Relaxed structures from a DFT study of these cases:
- Mo(CO)6 adsorbed on a full inhibitor layer of CF3COOH (bound by CF3COOH + OH* → C2O2F3* + H2O; 3.4 per nm²) on amorphous SiO2 with 4.1 OH per nm²
- the reaction [C2F3O2]* + Mo(CO)6 → [C2F3O2]Mo(CO)5* + CO at a full inhibitor layer of CF3COOH (bound by CF3COOH + OH* → C2O2F3* + H2O; 3.4 per nm²) on amorphous SiO2 with 4.1 OH per nm²
- the reaction Mo(CO)6 → Mo(CO)5* + CO at a full inhibitor layer of CF3COOH (bound by CF3COOH + OH* → C2O2F3* + H2O; 3.4 per nm²) on amorphous SiO2 with 4.1 OH per nm²
- Mo(CO)6 adsorbed on a full inhibitor layer of CF3COOH (bound by CF3COOH + OH* → C2O2F3* + H2O; 3.4 per nm²), less one molecule per cell, on amorphous SiO2 with 4.1 OH per nm²
- the reaction Mo(CO)6 → Mo(CO)5* + CO at a full inhibitor layer of CF3COOH (bound by CF3COOH + OH* → C2O2F3* + H2O; 3.4 per nm²), less one molecule per cell, on amorphous SiO2 with 4.1 OH per nm²
- the reaction [C2F3O2]* + Mo(CO)6 → [C2F3O2]Mo(CO)5* + CO at a full inhibitor layer of CF3COOH (bound by CF3COOH + OH* → C2O2F3* + H2O; 3.4 per nm²), less one molecule per cell, on amorphous SiO2 with 4.1 OH per nm²

They can include metastable forms and reference structures, such as a clean host or a free molecule. Learned potentials proposed many of the starting structures, and made any amorphous part.

A slab (C10F15H7O65Si29), relaxed in r2SCAN+rVV10 with the first 34 atoms held:
126
Lattice="12.0481 0 0 -0.1842 12.0409 0 0 0 27.5" pbc="T T F"
H 6.495 8.504 6
H 1.397 2.37 6.221
H 5.891 4.253 6.189
H 11.44 11.547 6.235
O 0.269 11.591 6.618
O 0.771 2.226 6.933
O 8.161 3.645 7.092
H 10.633 4.226 7.212
Si 6.606 3.958 7.436
Si 6.571 8.685 7.449
Si 0.771 0.764 7.654
O 7.192 10.182 7.743
H 2.94 4.14 7.884
Si 9.444 3.98 8.027
O 5.941 2.668 8.148
O 7.549 7.546 8.092
O 5.076 8.57 8.086
O 2.237 0.405 8.21
O 6.488 5.182 8.481
O 9.145 0.083 8.704
O 11.695 0.874 8.784
O 9.067 5.368 8.81
O 3.884 10.753 8.875
O 9.703 2.679 8.951
Si 7.654 6.183 8.968
Si 7.948 10.878 9
Si 3.326 0.06 9.347
Si 10.2 1.178 9.301
Si 4.285 9.267 9.312
O 8.806 9.659 9.647
O 2.968 8.441 9.835
O 6.863 11.426 10.101
O 5.329 9.28 10.562
O 2.308 11.819 10.685
Si 3.007 4.299 9.327
O 3.002 5.894 9.459
O 4.47 1.166 9.656
Si 5.351 2.52 9.655
O 4.379 3.754 9.986
O 1.801 3.578 10.136
O 7.32 6.448 10.52
Si 2.84 7.022 10.576
O 6.536 2.63 10.768
O 10.335 1.112 10.908
Si 9.195 9.482 11.218
O 1.399 6.772 11.284
O 10.673 10.018 11.497
O 11.742 3.293 11.553
O 4.128 7.032 11.577
O 9.036 3.191 11.747
Si 1.317 3.313 11.663
O 9.017 7.968 11.733
Si 7.105 11.493 11.711
Si 10.457 2.393 11.907
Si 4.975 8.389 11.922
Si 7.597 2.466 11.968
Si 7.684 7.075 11.954
Si 2.001 0.285 12.137
O 7.918 0.886 12.087
O 8.173 10.367 12.093
O 1.962 1.919 12.211
O 0.311 11.812 12.31
O 6.414 7.929 12.51
O 1.745 4.574 12.616
O 5.869 11.297 12.742
Si 1.211 6.109 12.766
Si 11.399 10.634 12.802
O 4.019 9.236 12.905
O 8.04 5.915 13.015
O 2.768 11.585 13.214
O 10.717 1.875 13.412
O 11.749 6.049 13.402
O 0.169 9.387 13.413
O 7.053 2.872 13.451
O 1.925 7.255 13.679
O 10.326 11.315 13.838
Si 3.352 10.273 13.964
Si 10.222 0.75 14.436
Si 1.127 8.499 14.372
Si 5.867 11.4 14.377
Si 8.583 5.612 14.492
F 4.596 5.65 14.454
O 9.208 4.131 14.588
O 6.138 0.888 14.838
Si 7.324 1.966 14.772
O 8.708 1.127 14.857
Si 11.314 6.478 14.916
O 2.262 9.511 14.892
O 7.196 10.56 14.917
O 4.526 10.759 14.949
O 9.72 6.667 14.963
O 1.054 0.413 15.191
O 0.093 7.781 15.414
H 9.499 3.845 15.478
O 1.768 5.034 15.528
O 7.258 5.668 15.495
O 6.608 7.83 15.522
F 9.344 9.246 15.489
C 6.369 6.662 15.58
C 4.929 6.108 15.675
O 11.008 0.831 15.9
O 11.63 5.265 16.027
F 4.081 7.069 16.017
C 0.226 0.463 16.057
O 7.084 2.835 16.16
C 0.825 4.831 16.238
C 7.393 10.426 16.233
F 4.831 5.104 16.544
C 8.726 9.724 16.565
C 7.873 3.207 17.149
O 9.071 3.321 17.115
F 9.539 10.638 17.133
O 6.688 10.851 17.098
F 8.543 8.739 17.439
C 0.56 0.01 17.497
F 0.088 2.952 17.458
C 0.911 4.014 17.542
F 0.483 10.71 17.476
F 2.145 3.583 17.743
F 1.729 0.519 17.876
F 11.678 0.343 18.383
F 5.858 3.079 18.438
C 7.087 3.578 18.43
F 7.008 4.918 18.499
F 0.528 4.757 18.582
F 7.744 3.139 19.498

A slab (C16F15H7MoO71Si29), relaxed in r2SCAN+rVV10 with the first 34 atoms held:
139
Lattice="12.0481 0 0 -0.1842 12.0409 0 0 0 30" pbc="T T F"
H 6.495 8.504 6
H 1.397 2.37 6.221
H 5.891 4.253 6.189
H 11.44 11.547 6.235
O 0.269 11.591 6.618
O 0.771 2.226 6.933
O 8.161 3.645 7.092
H 10.633 4.226 7.212
Si 6.606 3.958 7.436
Si 6.571 8.685 7.449
Si 0.771 0.764 7.654
O 7.192 10.182 7.744
H 2.94 4.14 7.884
Si 9.444 3.98 8.027
O 5.941 2.668 8.148
O 7.549 7.546 8.092
O 5.076 8.57 8.086
O 2.237 0.405 8.21
O 6.488 5.182 8.481
O 9.145 0.083 8.704
O 11.695 0.874 8.784
O 9.067 5.368 8.81
O 3.884 10.753 8.875
O 9.703 2.679 8.951
Si 7.654 6.183 8.968
Si 7.948 10.878 9.001
Si 3.326 0.06 9.346
Si 10.2 1.178 9.301
Si 4.285 9.267 9.312
O 8.806 9.659 9.647
O 2.968 8.441 9.835
O 6.863 11.426 10.101
O 5.329 9.28 10.562
O 2.308 11.819 10.685
Si 3.003 4.3 9.329
O 3 5.895 9.461
O 4.473 1.163 9.659
Si 5.352 2.52 9.659
O 4.374 3.75 9.986
O 1.795 3.59 10.147
O 7.31 6.461 10.513
Si 2.842 7.022 10.579
O 6.531 2.632 10.781
O 10.338 1.111 10.909
Si 9.206 9.483 11.212
O 1.406 6.77 11.297
O 10.689 10.017 11.473
O 11.739 3.287 11.576
O 4.134 7.03 11.574
Si 1.315 3.316 11.675
O 9.025 7.97 11.728
Si 7.117 11.491 11.708
O 9.036 3.18 11.771
Si 10.457 2.379 11.925
Si 7.688 7.082 11.944
Si 4.979 8.386 11.92
Si 7.593 2.461 11.985
Si 2.008 0.289 12.137
O 7.923 0.881 12.083
O 8.184 10.367 12.092
O 1.966 1.921 12.212
O 0.322 11.81 12.329
O 6.42 7.933 12.512
O 1.741 4.571 12.636
O 5.885 11.295 12.749
Si 1.212 6.109 12.78
Si 11.412 10.618 12.788
O 4.019 9.24 12.895
O 8.056 5.909 12.981
O 2.783 11.601 13.215
O 10.726 1.842 13.424
O 11.75 6.054 13.417
O 0.18 9.365 13.387
O 7.048 2.844 13.476
O 1.932 7.246 13.698
O 10.318 11.277 13.814
Si 3.351 10.275 13.953
F 4.588 5.715 14.335
Si 10.221 0.705 14.434
Si 1.13 8.497 14.375
Si 5.875 11.383 14.377
O 9.243 4.142 14.545
Si 8.598 5.614 14.46
O 8.709 1.096 14.847
Si 7.336 1.949 14.803
O 6.162 0.852 14.892
Si 11.303 6.497 14.926
O 9.704 6.696 14.946
O 2.26 9.52 14.878
O 7.202 10.521 14.933
O 4.532 10.743 14.943
O 1.035 0.235 15.324
H 9.566 3.855 15.423
O 7.25 5.632 15.431
O 0.083 7.8 15.417
C 6.359 6.616 15.548
O 6.595 7.788 15.533
O 1.75 5.086 15.649
C 4.915 6.064 15.595
F 9.434 9.348 15.703
O 10.967 0.731 15.913
O 11.588 5.287 16.044
F 4.074 7.005 16.008
C 0.16 0.314 16.14
O 7.124 2.822 16.197
C 7.292 10.274 16.23
C 0.775 4.845 16.299
F 4.799 4.991 16.371
C 8.638 9.707 16.704
O 6.443 10.548 17.04
O 4.04 1.479 17.107
C 7.948 3.266 17.133
O 9.147 3.326 17.066
F 0.065 2.825 17.254
F 9.249 10.685 17.399
C 0.784 3.931 17.541
F 8.457 8.673 17.519
F 0.067 10.53 17.576
C 0.172 11.872 17.595
C 4.522 0.607 17.672
F 2.015 3.563 17.846
O 2.732 9.199 17.825
F 1.569 0.153 18.033
C 3.607 9.878 18.116
F 6.974 5.127 18.19
F 11.497 0.314 18.433
C 7.202 3.815 18.379
F 6.036 3.207 18.574
F 0.222 4.531 18.585
Mo 5.119 11.098 18.76
O 2.743 6.225 18.905
C 3.846 6.406 19.042
C 6.807 0.224 19.501
F 7.962 3.679 19.453
O 7.652 0.862 19.939
C 5.837 9.562 19.915
C 3.967 11.653 20.243
O 6.206 8.729 20.606
O 3.28 11.981 21.107

A slab (C15F15H7MoO70Si29), relaxed in r2SCAN+rVV10 with the first 34 atoms held:
137
Lattice="12.0481 0 0 -0.1842 12.0409 0 0 0 30" pbc="T T F"
H 6.495 8.504 6
H 1.397 2.37 6.221
H 5.891 4.253 6.189
H 11.44 11.547 6.235
O 0.269 11.591 6.618
O 0.771 2.226 6.933
O 8.161 3.645 7.092
H 10.633 4.226 7.212
Si 6.606 3.958 7.436
Si 6.571 8.685 7.449
Si 0.771 0.764 7.654
O 7.192 10.182 7.744
H 2.94 4.14 7.884
Si 9.444 3.98 8.027
O 5.941 2.668 8.148
O 7.549 7.546 8.092
O 5.076 8.57 8.086
O 2.237 0.405 8.21
O 6.488 5.182 8.481
O 9.145 0.083 8.704
O 11.695 0.874 8.784
O 9.067 5.368 8.81
O 3.884 10.753 8.875
O 9.703 2.679 8.951
Si 7.654 6.183 8.968
Si 7.948 10.878 9.001
Si 3.326 0.06 9.346
Si 10.2 1.178 9.301
Si 4.285 9.267 9.312
O 8.806 9.659 9.647
O 2.968 8.441 9.835
O 6.863 11.426 10.101
O 5.329 9.28 10.562
O 2.308 11.819 10.685
Si 3.002 4.299 9.328
O 2.998 5.894 9.463
O 4.472 1.164 9.659
Si 5.351 2.52 9.658
O 4.374 3.75 9.986
O 1.794 3.584 10.14
O 7.313 6.458 10.515
Si 2.84 7.022 10.579
O 6.53 2.633 10.78
O 10.337 1.111 10.909
Si 9.204 9.483 11.214
O 1.404 6.775 11.297
O 10.685 10.018 11.479
O 11.738 3.289 11.569
O 4.133 7.03 11.575
Si 1.313 3.316 11.668
O 9.022 7.97 11.73
Si 7.115 11.491 11.708
O 9.034 3.182 11.768
Si 10.456 2.382 11.921
Si 7.686 7.082 11.947
Si 4.977 8.387 11.92
Si 7.593 2.461 11.983
Si 2.007 0.29 12.137
O 7.922 0.882 12.083
O 8.183 10.367 12.093
O 1.962 1.921 12.209
O 0.322 11.807 12.33
O 6.418 7.935 12.512
O 1.743 4.572 12.624
O 5.884 11.295 12.748
Si 1.213 6.109 12.778
Si 11.411 10.617 12.793
O 4.017 9.241 12.894
O 8.047 5.912 12.992
O 2.782 11.602 13.215
O 10.727 1.847 13.42
O 11.749 6.054 13.41
O 0.176 9.362 13.391
O 7.048 2.843 13.474
O 1.933 7.245 13.696
O 10.327 11.282 13.826
Si 3.348 10.276 13.952
Si 10.228 0.714 14.435
F 4.571 5.693 14.391
Si 1.129 8.494 14.376
Si 5.871 11.382 14.376
O 9.244 4.138 14.542
Si 8.597 5.609 14.466
O 8.713 1.095 14.845
Si 7.338 1.945 14.799
O 6.163 0.851 14.89
Si 11.306 6.488 14.922
O 2.257 9.521 14.877
O 7.195 10.52 14.936
O 4.528 10.745 14.942
O 9.708 6.686 14.952
O 1.052 0.275 15.328
H 9.559 3.845 15.421
O 0.086 7.791 15.417
O 7.259 5.623 15.453
O 6.586 7.773 15.528
O 1.747 5.043 15.564
C 4.922 6.037 15.647
C 6.36 6.6 15.567
F 9.42 9.326 15.67
O 10.98 0.763 15.911
O 11.604 5.276 16.037
C 0.173 0.343 16.14
F 4.083 6.967 16.085
O 7.134 2.813 16.196
C 7.287 10.251 16.229
C 0.797 4.835 16.261
F 4.834 4.959 16.419
C 8.644 9.695 16.682
O 6.438 10.497 17.047
O 4.042 1.396 17.137
C 7.964 3.236 17.135
O 9.162 3.312 17.056
F 9.266 10.685 17.35
F 0.129 2.871 17.373
C 0.861 3.989 17.549
F 8.484 8.671 17.514
F 0.074 10.538 17.549
C 0.176 11.88 17.59
C 4.496 0.506 17.697
F 2.107 3.642 17.816
O 2.707 9.045 17.808
F 1.569 0.154 18.041
C 3.576 9.739 18.082
F 6.989 5.047 18.269
F 11.494 0.309 18.427
C 7.226 3.729 18.407
F 6.066 3.107 18.586
F 0.355 4.661 18.581
Mo 5.07 10.966 18.762
F 7.995 3.553 19.467
C 6.695 0.099 19.611
C 5.785 9.387 19.852
O 7.483 0.742 20.139
C 3.872 11.447 20.233
O 6.153 8.512 20.49
O 3.157 11.736 21.088

A slab (C14F12H8MoO70Si29), relaxed in r2SCAN+rVV10 with the first 34 atoms held:
134
Lattice="12.0481 0 0 -0.1842 12.0409 0 0 0 30" pbc="T T F"
H 6.495 8.504 6
H 1.397 2.37 6.221
H 5.891 4.253 6.189
H 11.44 11.547 6.236
O 0.269 11.591 6.618
O 0.771 2.226 6.933
O 8.161 3.645 7.092
H 10.633 4.226 7.212
Si 6.606 3.958 7.436
Si 6.571 8.685 7.449
Si 0.771 0.764 7.654
O 7.192 10.182 7.744
H 2.94 4.14 7.884
Si 9.444 3.98 8.027
O 5.941 2.668 8.148
O 7.549 7.546 8.092
O 5.076 8.57 8.086
O 2.237 0.405 8.21
O 6.488 5.182 8.481
O 9.145 0.083 8.704
O 11.695 0.874 8.784
O 9.067 5.368 8.81
O 3.884 10.753 8.875
O 9.703 2.679 8.951
Si 7.654 6.183 8.968
Si 7.948 10.878 9.001
Si 3.326 0.06 9.346
Si 10.2 1.178 9.301
Si 4.285 9.267 9.312
O 8.806 9.659 9.647
O 2.968 8.441 9.835
O 6.863 11.426 10.101
O 5.329 9.28 10.562
O 2.308 11.819 10.685
Si 3.006 4.297 9.329
O 3.005 5.893 9.462
O 4.472 1.164 9.656
Si 5.354 2.517 9.657
O 4.376 3.748 9.988
O 1.796 3.589 10.144
O 7.317 6.449 10.522
Si 2.842 7.021 10.576
O 6.541 2.63 10.768
O 10.342 1.11 10.909
Si 9.193 9.484 11.215
O 1.402 6.773 11.289
O 10.682 10.005 11.474
O 11.741 3.288 11.578
O 4.13 7.03 11.578
Si 1.316 3.314 11.672
O 9.016 7.97 11.736
Si 7.093 11.49 11.715
O 9.042 3.181 11.768
Si 10.461 2.377 11.926
Si 4.971 8.393 11.919
Si 7.599 2.458 11.975
Si 7.682 7.081 11.953
Si 2.009 0.287 12.139
O 7.923 0.879 12.089
O 8.165 10.361 12.089
O 1.965 1.92 12.21
O 0.324 11.8 12.319
O 6.409 7.93 12.518
O 1.744 4.575 12.629
O 5.844 11.312 12.724
Si 1.217 6.113 12.772
Si 11.403 10.619 12.781
O 4.008 9.238 12.893
O 8.043 5.928 13.023
O 2.78 11.603 13.221
O 10.726 1.845 13.428
O 11.757 6.061 13.417
O 0.17 9.37 13.402
O 7.051 2.87 13.455
O 1.941 7.252 13.686
O 10.304 11.289 13.79
Si 3.373 10.289 13.96
Si 10.196 0.705 14.426
Si 1.145 8.507 14.366
Si 5.921 11.366 14.381
Si 8.615 5.649 14.491
O 9.237 4.176 14.603
O 6.137 0.868 14.841
Si 7.311 1.949 14.77
O 8.711 1.15 14.859
Si 11.325 6.507 14.926
O 2.267 9.533 14.882
O 4.554 10.738 14.944
O 9.73 6.735 14.961
H 7.221 9.672 15.02
O 7.229 10.637 14.958
O 1.047 0.509 15.188
O 0.129 7.79 15.428
O 6.997 7.937 15.437
H 9.474 3.866 15.504
O 7.288 5.719 15.525
O 1.743 5.034 15.587
C 6.61 6.833 15.712
F 4.352 7.476 15.826
O 10.969 0.695 15.91
C 0.213 0.43 16.044
O 11.599 5.294 16.049
O 9.906 9.619 16.018
F 4.768 5.375 16.142
O 7.095 2.831 16.159
C 0.78 4.826 16.266
C 5.217 6.605 16.348
C 9.391 9.605 17.037
O 9.074 3.338 17.122
C 7.888 3.14 17.167
F 0.007 2.891 17.377
F 0.427 10.598 17.383
C 0.818 3.953 17.537
C 0.389 11.944 17.452
F 5.296 6.827 17.668
F 1.77 0.34 17.821
F 2.045 3.518 17.771
O 5.568 9.884 17.753
C 6.632 9.735 18.136
O 8.407 6.381 18.35
F 11.73 0.239 18.384
F 6.215 4.29 18.365
C 7.076 3.269 18.476
F 0.39 4.648 18.594
C 8.444 7.497 18.602
F 6.371 2.154 18.697
Mo 8.537 9.521 18.889
O 8.865 0.671 18.957
C 8.635 11.572 18.976
F 7.873 3.492 19.508
C 10.417 9.377 19.707
O 11.459 9.308 20.166
C 7.74 9.374 20.785
O 7.308 9.281 21.836

A slab (C14F12H8MoO70Si29), relaxed in r2SCAN+rVV10 with the first 34 atoms held:
134
Lattice="12.0481 0 0 -0.1842 12.0409 0 0 0 30" pbc="T T F"
H 6.495 8.504 6
H 1.397 2.37 6.221
H 5.891 4.253 6.189
H 11.44 11.547 6.236
O 0.269 11.591 6.618
O 0.771 2.226 6.933
O 8.161 3.645 7.092
H 10.633 4.226 7.212
Si 6.606 3.958 7.436
Si 6.571 8.685 7.449
Si 0.771 0.764 7.654
O 7.192 10.182 7.744
H 2.94 4.14 7.884
Si 9.444 3.98 8.027
O 5.941 2.668 8.148
O 7.549 7.546 8.092
O 5.076 8.57 8.086
O 2.237 0.405 8.21
O 6.488 5.182 8.481
O 9.145 0.083 8.704
O 11.695 0.874 8.784
O 9.067 5.368 8.81
O 3.884 10.753 8.875
O 9.703 2.679 8.951
Si 7.654 6.183 8.968
Si 7.948 10.878 9.001
Si 3.326 0.06 9.346
Si 10.2 1.178 9.301
Si 4.285 9.267 9.312
O 8.806 9.659 9.647
O 2.968 8.441 9.835
O 6.863 11.426 10.101
O 5.329 9.28 10.562
O 2.308 11.819 10.685
Si 3.005 4.303 9.329
O 3.01 5.898 9.458
O 4.471 1.163 9.656
Si 5.351 2.517 9.656
O 4.373 3.747 9.987
O 1.791 3.608 10.148
O 7.326 6.447 10.525
Si 2.847 7.022 10.577
O 6.539 2.628 10.766
O 10.341 1.106 10.908
Si 9.199 9.49 11.215
O 1.409 6.774 11.295
O 10.683 10.025 11.478
O 11.745 3.283 11.583
O 4.136 7.03 11.576
O 9.043 3.186 11.742
Si 1.32 3.322 11.676
O 9.024 7.975 11.735
Si 7.094 11.49 11.712
Si 10.457 2.379 11.918
Si 4.976 8.392 11.92
Si 7.603 2.463 11.966
Si 7.691 7.084 11.954
Si 2.015 0.296 12.14
O 7.914 0.88 12.101
O 8.172 10.368 12.089
O 1.984 1.928 12.194
O 0.326 11.82 12.346
O 6.417 7.935 12.513
O 1.74 4.581 12.64
O 5.839 11.287 12.708
Si 1.22 6.122 12.781
Si 11.398 10.635 12.79
O 4.01 9.231 12.899
O 8.051 5.94 13.036
O 2.783 11.607 13.225
O 10.687 1.853 13.423
O 7.08 2.89 13.449
O 11.759 6.077 13.426
O 0.171 9.387 13.403
O 1.939 7.268 13.692
O 10.304 11.296 13.814
Si 3.381 10.291 13.959
Si 10.198 0.721 14.446
Si 1.143 8.524 14.37
Si 5.926 11.363 14.363
Si 8.61 5.675 14.513
O 9.221 4.198 14.653
F 4.573 5.938 14.697
O 6.142 0.874 14.775
Si 7.313 1.956 14.758
O 8.721 1.169 14.919
Si 11.324 6.53 14.932
O 2.267 9.552 14.885
O 4.566 10.736 14.944
O 7.242 10.652 14.944
O 9.73 6.763 14.963
H 7.246 9.688 15.017
O 1.096 1 15.069
O 0.123 7.816 15.433
O 6.855 7.972 15.433
O 7.284 5.769 15.536
H 9.441 3.898 15.559
O 1.746 5.053 15.609
C 6.506 6.84 15.613
C 0.338 0.626 15.917
O 11.058 0.712 15.881
C 5.032 6.446 15.853
O 11.597 5.311 16.048
O 7.006 2.845 16.126
F 4.304 7.509 16.17
C 0.769 4.82 16.259
O 9.732 9.687 16.304
F 4.91 5.525 16.804
F 0.333 10.627 17.059
C 7.731 3.203 17.16
O 8.922 3.382 17.188
C 0.65 11.932 17.184
C 9.197 9.957 17.275
F 1.965 12.038 17.298
F 11.833 2.999 17.409
C 0.777 3.897 17.495
F 1.929 3.247 17.591
O 6.193 0.088 17.664
C 6.793 11.447 18.14
F 0.261 0.347 18.297
F 5.596 3.188 18.259
C 6.888 3.419 18.442
O 6.529 7.665 18.509
F 0.592 4.624 18.602
C 7.144 8.608 18.714
F 7.05 4.677 18.863
Mo 8.229 10.308 19.054
C 9.425 0.032 19.407
F 7.34 2.593 19.395
O 9.927 1.032 19.623
C 9.717 9.241 19.994
O 10.551 8.657 20.508
C 7.263 10.537 20.853
O 6.726 10.648 21.853

A slab (C14F12H8MoO70Si29), relaxed in r2SCAN+rVV10 with the first 34 atoms held:
134
Lattice="12.0481 0 0 -0.1842 12.0409 0 0 0 30" pbc="T T F"
H 6.495 8.504 6
H 1.397 2.37 6.221
H 5.891 4.253 6.189
H 11.44 11.547 6.236
O 0.269 11.591 6.618
O 0.771 2.226 6.933
O 8.161 3.645 7.092
H 10.633 4.226 7.212
Si 6.606 3.958 7.436
Si 6.571 8.685 7.449
Si 0.771 0.764 7.654
O 7.192 10.182 7.744
H 2.94 4.14 7.884
Si 9.444 3.98 8.027
O 5.941 2.668 8.148
O 7.549 7.546 8.092
O 5.076 8.57 8.086
O 2.237 0.405 8.21
O 6.488 5.182 8.481
O 9.145 0.083 8.704
O 11.695 0.874 8.784
O 9.067 5.368 8.81
O 3.884 10.753 8.875
O 9.703 2.679 8.951
Si 7.654 6.183 8.968
Si 7.948 10.878 9.001
Si 3.326 0.06 9.346
Si 10.2 1.178 9.301
Si 4.285 9.267 9.312
O 8.806 9.659 9.647
O 2.968 8.441 9.835
O 6.863 11.426 10.101
O 5.329 9.28 10.562
O 2.308 11.819 10.685
Si 3.007 4.298 9.329
O 3.007 5.894 9.457
O 4.472 1.164 9.657
Si 5.354 2.517 9.658
O 4.377 3.748 9.988
O 1.797 3.592 10.146
O 7.317 6.451 10.52
Si 2.845 7.02 10.573
O 6.539 2.63 10.772
O 10.342 1.111 10.909
Si 9.196 9.487 11.214
O 1.405 6.769 11.286
O 10.684 10.012 11.469
O 11.742 3.289 11.577
O 4.135 7.029 11.572
Si 1.317 3.315 11.672
O 9.022 7.972 11.732
Si 7.093 11.489 11.716
O 9.04 3.18 11.769
Si 10.46 2.379 11.925
Si 7.69 7.08 11.948
Si 4.976 8.389 11.919
Si 7.597 2.456 11.979
Si 2.013 0.288 12.14
O 7.922 0.877 12.089
O 8.167 10.36 12.089
O 1.968 1.921 12.209
O 0.328 11.801 12.326
O 6.416 7.927 12.518
O 1.744 4.574 12.632
O 5.848 11.308 12.732
Si 1.218 6.113 12.77
Si 11.403 10.62 12.779
O 4.017 9.23 12.902
O 8.064 5.926 13.011
O 2.785 11.6 13.219
O 10.726 1.847 13.427
O 11.756 6.06 13.414
O 0.161 9.367 13.4
O 7.051 2.863 13.462
O 1.938 7.257 13.68
O 10.306 11.291 13.788
Si 3.373 10.285 13.96
Si 10.2 0.707 14.424
F 4.643 5.863 14.432
Si 1.139 8.507 14.364
Si 5.92 11.358 14.389
Si 8.617 5.632 14.485
O 9.244 4.162 14.597
Si 7.315 1.943 14.778
O 6.143 0.859 14.853
O 8.713 1.14 14.859
Si 11.325 6.5 14.924
O 2.259 9.537 14.878
O 9.727 6.718 14.968
H 7.193 9.65 15.038
O 7.219 10.614 14.971
O 4.55 10.736 14.95
O 1.065 0.574 15.194
O 0.125 7.785 15.427
H 9.484 3.852 15.497
O 7.262 5.697 15.471
C 6.483 6.766 15.544
O 6.857 7.905 15.486
O 1.766 5.062 15.59
C 4.988 6.379 15.623
O 10.976 0.697 15.904
F 4.242 7.452 15.858
O 9.88 9.554 15.938
C 0.225 0.458 16.041
O 11.615 5.283 16.04
O 7.107 2.821 16.173
C 0.802 4.833 16.261
F 4.76 5.471 16.566
C 9.386 9.524 16.966
O 9.103 3.322 17.105
C 7.917 3.127 17.169
F 0.403 10.598 17.345
F 0.023 2.901 17.379
C 0.393 11.944 17.439
C 0.847 3.954 17.527
F 2.073 3.505 17.743
F 1.782 0.308 17.816
O 5.551 9.562 17.806
C 6.64 9.514 18.14
F 11.739 0.241 18.377
F 6.366 4.37 18.435
O 8.624 6.295 18.357
C 7.134 3.273 18.495
F 0.442 4.653 18.591
C 8.598 7.413 18.599
O 8.743 0.593 18.678
F 6.337 2.22 18.692
Mo 8.576 9.448 18.837
C 8.571 11.499 18.8
F 7.964 3.389 19.52
C 10.472 9.421 19.633
O 11.514 9.404 20.095
C 7.833 9.346 20.758
O 7.436 9.292 21.826

A slab (C8F12H8O64Si29), relaxed in r2SCAN+rVV10 with the first 34 atoms held:
121
Lattice="12.0481 0 0 -0.1842 12.0409 0 0 0 27.5" pbc="T T F"
H 6.495 8.504 6
H 1.397 2.37 6.221
H 5.891 4.253 6.189
H 11.44 11.547 6.235
O 0.269 11.591 6.618
O 0.771 2.226 6.933
O 8.161 3.645 7.092
H 10.633 4.226 7.212
Si 6.606 3.958 7.436
Si 6.571 8.685 7.449
Si 0.771 0.764 7.654
O 7.192 10.182 7.743
H 2.94 4.14 7.884
Si 9.444 3.98 8.027
O 5.941 2.668 8.148
O 7.549 7.546 8.092
O 5.076 8.57 8.086
O 2.237 0.405 8.21
O 6.488 5.182 8.481
O 9.145 0.083 8.704
O 11.695 0.874 8.784
O 9.067 5.368 8.81
O 3.884 10.753 8.875
O 9.703 2.679 8.951
Si 7.654 6.183 8.968
Si 7.948 10.878 9
Si 3.326 0.06 9.347
Si 10.2 1.178 9.301
Si 4.285 9.267 9.312
O 8.806 9.659 9.647
O 2.968 8.441 9.835
O 6.863 11.426 10.101
O 5.329 9.28 10.562
O 2.308 11.819 10.685
Si 3.004 4.296 9.33
O 2.997 5.892 9.464
O 4.472 1.164 9.657
Si 5.353 2.518 9.657
O 4.376 3.749 9.988
O 1.795 3.584 10.145
O 7.324 6.446 10.525
Si 2.843 7.022 10.578
O 6.545 2.635 10.763
O 10.34 1.103 10.908
Si 9.197 9.485 11.216
O 1.409 6.778 11.302
O 10.683 10.01 11.485
O 11.746 3.278 11.587
O 4.134 7.029 11.576
Si 1.321 3.31 11.675
O 9.018 7.971 11.738
Si 7.093 11.487 11.713
O 9.049 3.175 11.77
Si 10.464 2.366 11.928
Si 4.971 8.395 11.918
Si 7.601 2.46 11.97
Si 7.681 7.084 11.955
Si 2.013 0.285 12.142
O 7.914 0.879 12.089
O 8.175 10.369 12.089
O 1.974 1.918 12.214
O 0.324 11.807 12.331
O 6.411 7.94 12.507
O 1.751 4.572 12.628
O 5.846 11.294 12.722
Si 1.229 6.11 12.781
Si 11.415 10.614 12.791
O 4.004 9.235 12.893
O 8.024 5.937 13.04
O 2.784 11.602 13.227
O 10.73 1.815 13.422
O 7.053 2.875 13.449
O 11.767 6.065 13.422
O 0.205 9.366 13.379
O 1.957 7.242 13.703
O 10.329 11.255 13.841
Si 3.381 10.288 13.964
Si 10.2 0.691 14.438
Si 1.162 8.508 14.365
Si 5.935 11.351 14.379
Si 8.622 5.668 14.499
O 9.251 4.195 14.601
O 6.137 0.859 14.82
O 8.712 1.15 14.849
Si 7.309 1.941 14.754
Si 11.33 6.523 14.925
O 9.738 6.762 14.947
O 2.281 9.53 14.892
O 4.57 10.723 14.948
H 7.238 9.674 15.047
O 7.25 10.636 14.954
O 1.05 0.488 15.245
O 6.925 7.923 15.32
O 0.123 7.816 15.421
H 9.467 3.877 15.503
O 1.739 5.029 15.563
O 7.345 5.739 15.595
C 6.631 6.842 15.749
O 10.961 0.721 15.921
C 0.198 0.437 16.086
O 7.07 2.823 16.14
O 11.605 5.316 16.055
F 4.737 5.476 16.166
C 0.784 4.833 16.255
F 4.51 7.613 16.434
C 5.346 6.59 16.567
C 7.838 3.172 17.147
O 9.024 3.385 17.121
F -0.021 2.926 17.393
C 0.831 3.959 17.524
F 0.305 10.614 17.451
C 0.323 11.96 17.508
F 2.05 3.48 17.717
F 1.717 0.309 17.895
F 5.672 6.462 17.861
F 5.768 3.587 18.267
F 11.663 0.308 18.415
C 7.042 3.263 18.47
F 0.464 4.669 18.593
F 7.086 2.059 19.06
F 7.594 4.157 19.282
